Relaxed structures from a DFT study of these cases:
- pseudomorphic Zn on bare TiN(111), ending in Ti
- Zn (P63/mmc)

They can include metastable forms and reference structures, such as a clean host or a free molecule. Learned potentials proposed many of the starting structures, and made any amorphous part.

Whole layers (N3OTi4Zn), relaxed in r2SCAN+rVV10 with the first 4 atoms held:
9
Lattice="2.5869 -1.4935 0 0 2.9871 0 0 0 30.2" pbc="T T F"
O 0 0 2
Ti 1.725 0 2.95
N 0.862 1.494 4.169
Ti 0 0 5.389
N 1.725 0 6.618
Ti 0.862 1.494 7.873
N 0 0 9.074
Ti 1.725 0 10.211
Zn 0 0 12.36

Whole layers (N3OTi4Zn, net moment 0.5 μB), relaxed in r2SCAN+rVV10 with the first 4 atoms held:
9
Lattice="2.5869 -1.4935 0 0 2.9871 0 0 0 30.2" pbc="T T F"
O 0 0 2
Ti 1.725 0 2.95
N 0.862 1.494 4.169
Ti 0 0 5.389
N 1.725 0 6.62
Ti 0.862 1.494 7.857
N 0 0 9.092
Ti 1.725 0 10.183
Zn 1.725 0 12.827

Whole layers (N3OTi4Zn), relaxed in r2SCAN+rVV10 with the first 4 atoms held:
9
Lattice="2.5869 -1.4935 0 0 2.9871 0 0 0 30.2" pbc="T T F"
O 0 0 2
Ti 1.725 0 2.95
N 0.862 1.494 4.169
Ti 0 0 5.389
N 1.725 0 6.617
Ti 0.862 1.494 7.855
N 0 0 9.08
Ti 1.725 0 10.205
Zn 0.862 1.493 12.31

Whole layers (N3OTi4Zn), relaxed in PBEsol with the first 4 atoms held:
9
Lattice="2.5869 -1.4935 0 0 2.9871 0 0 0 30.2" pbc="T T F"
O 0 0 2
Ti 1.725 0 2.95
N 0.862 1.494 4.169
Ti 0 0 5.389
N 1.725 0 6.602
Ti 0.862 1.494 7.831
N 0 0 9.056
Ti 1.725 0 10.149
Zn 0.862 1.493 12.248

Whole layers (N3OTi4Zn), relaxed in rev-vdW-DF2 with the first 4 atoms held:
9
Lattice="2.5869 -1.4935 0 0 2.9871 0 0 0 30.2" pbc="T T F"
O 0 0 2
Ti 1.725 0 2.95
N 0.862 1.494 4.169
Ti 0 0 5.389
N 1.725 0 6.622
Ti 0.862 1.494 7.862
N 0 0 9.096
Ti 1.725 0 10.21
Zn 0.862 1.493 12.338

Whole layers (N3OTi4Zn), relaxed in RPBE with the first 4 atoms held:
9
Lattice="2.5869 -1.4935 0 0 2.9871 0 0 0 30.2" pbc="T T F"
O 0 0 2
Ti 1.725 0 2.95
N 0.862 1.494 4.169
Ti 0 0 5.389
N 1.725 0 6.651
Ti 0.862 1.494 7.911
N 0 0 9.161
Ti 1.725 0 10.298
Zn 0.862 1.493 12.494

Whole layers (N3OTi4Zn2), relaxed in r2SCAN+rVV10 with the first 4 atoms held:
10
Lattice="2.5869 -1.4935 0 0 2.9871 0 0 0 30.2" pbc="T T F"
O 0 0 2
Ti 1.725 0 2.95
N 0.862 1.494 4.169
Ti 0 0 5.389
N 1.725 0 6.623
Ti 0.862 1.494 7.869
N 0 0 9.074
Ti 1.725 0 10.211
Zn 2.585 1.49 12.411
Zn 0.859 1.488 14.46

Whole layers (N3OTi4Zn2), relaxed in r2SCAN+rVV10 with the first 4 atoms held:
10
Lattice="2.5869 -1.4935 0 0 2.9871 0 0 0 30.2" pbc="T T F"
O 0 0 2
Ti 1.725 0 2.95
N 0.862 1.494 4.169
Ti 0 0 5.389
N 1.725 0 6.623
Ti 0.862 1.493 7.869
N 0 0 9.074
Ti 1.725 0 10.212
Zn 0 0 12.394
Zn 1.725 -0.001 14.417

Whole layers (N3OTi4Zn2), relaxed in r2SCAN+rVV10 with the first 4 atoms held:
10
Lattice="2.5869 -1.4935 0 0 2.9871 0 0 0 30.2" pbc="T T F"
O 0 0 2
Ti 1.725 0 2.95
N 0.862 1.494 4.169
Ti 0 0 5.389
N 1.725 0 6.618
Ti 0.862 1.494 7.854
N 0 0 9.082
Ti 1.725 0 10.2
Zn 0.862 1.493 12.357
Zn 0 0 14.393

Whole layers (N3OTi4Zn2), relaxed in PBEsol with the first 4 atoms held:
10
Lattice="2.5869 -1.4935 0 0 2.9871 0 0 0 30.2" pbc="T T F"
O 0 0 2
Ti 1.725 0 2.95
N 0.862 1.494 4.169
Ti 0 0 5.389
N 1.725 0 6.605
Ti 0.862 1.494 7.832
N 0 0 9.055
Ti 1.725 0 10.148
Zn 0.862 1.493 12.289
Zn 1.725 0 14.304

Whole layers (N3OTi4Zn2), relaxed in rev-vdW-DF2 with the first 4 atoms held:
10
Lattice="2.5869 -1.4935 0 0 2.9871 0 0 0 30.2" pbc="T T F"
O 0 0 2
Ti 1.725 0 2.95
N 0.862 1.494 4.169
Ti 0 0 5.389
N 1.725 0 6.624
Ti 0.862 1.494 7.863
N 0 0 9.095
Ti 1.725 0 10.209
Zn 0.862 1.493 12.368
Zn 1.725 0 14.484

Whole layers (N3OTi4Zn2), relaxed in RPBE with the first 4 atoms held:
10
Lattice="2.5869 -1.4935 0 0 2.9871 0 0 0 30.2" pbc="T T F"
O 0 0 2
Ti 1.725 0 2.95
N 0.862 1.494 4.169
Ti 0 0 5.389
N 1.725 0 6.654
Ti 0.862 1.494 7.914
N 0 0 9.163
Ti 1.725 0 10.299
Zn 0.862 1.494 12.526
Zn 1.725 0 14.742

Whole layers (N3OTi4Zn2), relaxed in r2SCAN+rVV10 with the first 4 atoms held:
10
Lattice="2.5869 -1.4935 0 0 2.9871 0 0 0 30.2" pbc="T T F"
O 0 0 2
Ti 1.725 0 2.95
N 0.862 1.494 4.169
Ti 0 0 5.389
N 1.724 0 6.619
Ti 0.862 1.493 7.856
N 0 0 9.08
Ti 1.724 0 10.202
Zn 0.862 1.493 12.344
Zn 1.723 0 14.357

Whole layers (N3OTi4Zn3), relaxed in r2SCAN+rVV10 with the first 4 atoms held:
11
Lattice="2.5869 -1.4935 0 0 2.9871 0 0 0 30.2" pbc="T T F"
O 0 0 2
Ti 1.725 0 2.95
N 0.862 1.494 4.169
Ti 0 0 5.389
N 1.725 0 6.622
Ti 0.862 1.494 7.859
N 0 0 9.079
Ti 1.725 0 10.204
Zn 0.862 1.494 12.366
Zn 1.725 0 14.361
Zn 0 0 16.371

Whole layers (N3OTi4Zn3), relaxed in r2SCAN+rVV10 with the first 4 atoms held:
11
Lattice="2.5869 -1.4935 0 0 2.9871 0 0 0 30.2" pbc="T T F"
O 0 0 2
Ti 1.725 0 2.95
N 0.862 1.494 4.169
Ti 0 0 5.389
N 1.725 0 6.62
Ti 0.862 1.494 7.855
N 0 0 9.081
Ti 1.725 0 10.2
Zn 0.862 1.494 12.38
Zn 0 0 14.396
Zn 1.725 0 16.437

Whole layers (N3OTi4Zn3), relaxed in r2SCAN+rVV10 with the first 4 atoms held:
11
Lattice="2.5869 -1.4935 0 0 2.9871 0 0 0 30.2" pbc="T T F"
O 0 0 2
Ti 1.725 0 2.95
N 0.862 1.494 4.169
Ti 0 0 5.389
N 1.725 0 6.62
Ti 0.862 1.494 7.855
N 0 0 9.081
Ti 1.724 0 10.199
Zn 0.862 1.494 12.37
Zn 2.586 -1.491 14.37
Zn 0.861 1.496 16.374

Whole layers (N3OTi4Zn3), relaxed in r2SCAN+rVV10 with the first 4 atoms held:
11
Lattice="2.5869 -1.4935 0 0 2.9871 0 0 0 30.2" pbc="T T F"
O 0 0 2
Ti 1.725 0 2.95
N 0.862 1.494 4.169
Ti 0 0 5.389
N 1.725 0 6.626
Ti 0.862 1.494 7.868
N 0 0 9.073
Ti 1.725 0 10.215
Zn 0 0 12.409
Zn 1.725 0 14.406
Zn 0.862 1.494 16.406

Whole layers (N3OTi4Zn3), relaxed in r2SCAN+rVV10 with the first 4 atoms held:
11
Lattice="2.5869 -1.4935 0 0 2.9871 0 0 0 30.2" pbc="T T F"
O 0 0 2
Ti 1.725 0 2.95
N 0.862 1.494 4.169
Ti 0 0 5.389
N 1.725 0 6.626
Ti 0.863 1.493 7.869
N 0 0 9.074
Ti 1.725 0 10.216
Zn 0.001 2.986 12.405
Zn 1.725 -0.001 14.391
Zn 0 0 16.373

Whole layers (N3OTi4Zn3), relaxed in r2SCAN+rVV10 with the first 4 atoms held:
11
Lattice="2.5869 -1.4935 0 0 2.9871 0 0 0 30.2" pbc="T T F"
O 0 0 2
Ti 1.725 0 2.95
N 0.862 1.494 4.169
Ti 0 0 5.389
N 1.725 0 6.626
Ti 0.862 1.494 7.867
N 0 0 9.073
Ti 1.725 0 10.214
Zn 0 0 12.431
Zn 0.862 1.493 14.45
Zn 1.725 0 16.486

Whole layers (N3OTi4Zn3), relaxed in r2SCAN+rVV10 with the first 4 atoms held:
11
Lattice="2.5869 -1.4935 0 0 2.9871 0 0 0 30.2" pbc="T T F"
O 0 0 2
Ti 1.725 0 2.95
N 0.862 1.494 4.169
Ti 0 0 5.389
N 1.724 0 6.625
Ti 0.862 1.494 7.868
N 0 0 9.073
Ti 1.724 0 10.213
Zn 2.587 -1.493 12.42
Zn 0.862 1.494 14.422
Zn 0 0 16.424

Whole layers (N3OTi4Zn3), relaxed in PBEsol with the first 4 atoms held:
11
Lattice="2.5869 -1.4935 0 0 2.9871 0 0 0 30.2" pbc="T T F"
O 0 0 2
Ti 1.725 0 2.95
N 0.862 1.494 4.169
Ti 0 0 5.389
N 1.725 0 6.608
Ti 0.862 1.494 7.835
N 0 0 9.054
Ti 1.725 0 10.151
Zn 0.862 1.493 12.303
Zn 1.725 0 14.289
Zn 0.862 1.494 16.272

Whole layers (N3OTi4Zn3), relaxed in rev-vdW-DF2 with the first 4 atoms held:
11
Lattice="2.5869 -1.4935 0 0 2.9871 0 0 0 30.2" pbc="T T F"
O 0 0 2
Ti 1.725 0 2.95
N 0.862 1.494 4.169
Ti 0 0 5.389
N 1.725 0 6.628
Ti 0.862 1.494 7.866
N 0 0 9.096
Ti 1.725 0 10.212
Zn 0.862 1.493 12.385
Zn 1.725 0 14.453
Zn 0.862 1.494 16.553

Whole layers (N3OTi4Zn3), relaxed in RPBE with the first 4 atoms held:
11
Lattice="2.5869 -1.4935 0 0 2.9871 0 0 0 30.2" pbc="T T F"
O 0 0 2
Ti 1.725 0 2.95
N 0.862 1.494 4.169
Ti 0 0 5.389
N 1.725 0 6.657
Ti 0.862 1.494 7.914
N 0 0 9.162
Ti 1.725 0 10.299
Zn 0.862 1.493 12.535
Zn 1.725 -0.001 14.704
Zn 0.862 1.493 16.929

Whole layers (N3OTi4Zn3), relaxed in r2SCAN+rVV10 with the first 4 atoms held:
11
Lattice="2.5869 -1.4935 0 0 2.9871 0 0 0 30.2" pbc="T T F"
O 0 0 2
Ti 1.725 0 2.95
N 0.862 1.494 4.169
Ti 0 0 5.389
N 1.725 0 6.622
Ti 0.862 1.494 7.858
N 0 0 9.079
Ti 1.725 0 10.203
Zn 0.862 1.494 12.358
Zn 1.725 0 14.338
Zn 0.863 1.494 16.321
